Relaxed point defects in KNbO2 (P63/mmc)

Each is one defect in a periodic cell, named by the atoms that it adds and removes. Nearby atoms may have rearranged, and its site needn't be the most stable one. Unless it was free, the lattice is the bulk crystal's, which may come from another functional.

One Nb vacancy (K24Nb23O48, net moment 1 μB), relaxed in r2SCAN:
95
Lattice="-9.0294 -5.2131 0 9.0294 -5.2131 0 0 0 12.8798" pbc="T T T"
K -2.978 -5.23 0.002
K 2.978 -5.23 0.002
K -4.545 -2.625 0.002
K -1.506 -2.571 0.002
K 1.506 -2.571 0.002
K 4.545 -2.625 0.002
K -5.973 -5.24 0.053
K 0 -5.159 0.053
K 5.973 -5.24 0.053
O -3.002 -8.687 1.937
O 0 -8.689 1.938
O 3.002 -8.687 1.937
O -7.529 -6.076 1.937
O -4.5 -6.091 1.942
O -1.502 -6.089 1.937
O 1.502 -6.089 1.937
O 4.5 -6.091 1.942
O 7.529 -6.076 1.937
O -3.01 -3.475 1.932
O 0 -3.458 1.942
O 3.01 -3.475 1.932
Nb -1.501 -9.555 3.22
Nb 1.501 -9.555 3.22
Nb -3.001 -6.956 3.22
Nb 0 -6.955 3.22
Nb 3.001 -6.956 3.22
Nb -4.512 -4.346 3.22
Nb -1.505 -4.342 3.22
Nb 1.505 -4.342 3.22
Nb 4.512 -4.346 3.22
Nb -3.012 -1.739 3.22
Nb 0 -1.728 3.22
Nb 3.012 -1.739 3.22
O -3.002 -8.687 4.503
O 0 -8.689 4.502
O 3.002 -8.687 4.503
O -7.529 -6.076 4.503
O -4.5 -6.091 4.498
O -1.502 -6.089 4.503
O 1.502 -6.089 4.503
O 4.5 -6.091 4.498
O 7.529 -6.076 4.503
O -3.01 -3.475 4.507
O 0 -3.458 4.498
O 3.01 -3.475 4.507
K -5.973 -5.24 6.387
K -2.978 -5.23 6.438
K 0 -5.159 6.387
K 2.978 -5.23 6.438
K 5.973 -5.24 6.387
K -4.545 -2.625 6.438
K -1.506 -2.571 6.438
K 1.506 -2.571 6.438
K 4.545 -2.625 6.438
K 0 -10.376 6.528
K -1.462 -7.845 6.528
K 1.462 -7.845 6.528
O -5.964 -6.975 8.388
O -2.925 -7 8.406
O 2.925 -7 8.406
O 5.964 -6.975 8.388
O 0 -6.694 8.369
O -7.302 -4.472 8.369
O 7.302 -4.472 8.369
O -4.466 -4.38 8.388
O 4.466 -4.38 8.388
O -1.498 -4.284 8.388
O 1.498 -4.284 8.388
O 0 -1.64 8.406
Nb -7.408 -6.06 9.66
Nb -4.435 -6.128 9.66
Nb 4.435 -6.128 9.66
Nb 7.408 -6.06 9.66
Nb -1.427 -5.992 9.66
Nb 1.427 -5.992 9.66
Nb -5.981 -3.587 9.66
Nb 5.981 -3.587 9.66
Nb -3.01 -3.475 9.66
Nb 3.01 -3.475 9.66
Nb 0 -3.383 9.66
O -5.964 -6.975 10.932
O -2.925 -7 10.914
O 2.925 -7 10.914
O 5.964 -6.975 10.932
O -4.466 -4.38 10.932
O 4.466 -4.38 10.932
O -1.498 -4.284 10.932
O 1.498 -4.284 10.932
O 0 -1.64 10.914
O 0 -6.694 10.951
O -7.302 -4.472 10.951
O 7.302 -4.472 10.951
K 0 -10.376 12.791
K -1.462 -7.845 12.791
K 1.462 -7.845 12.791
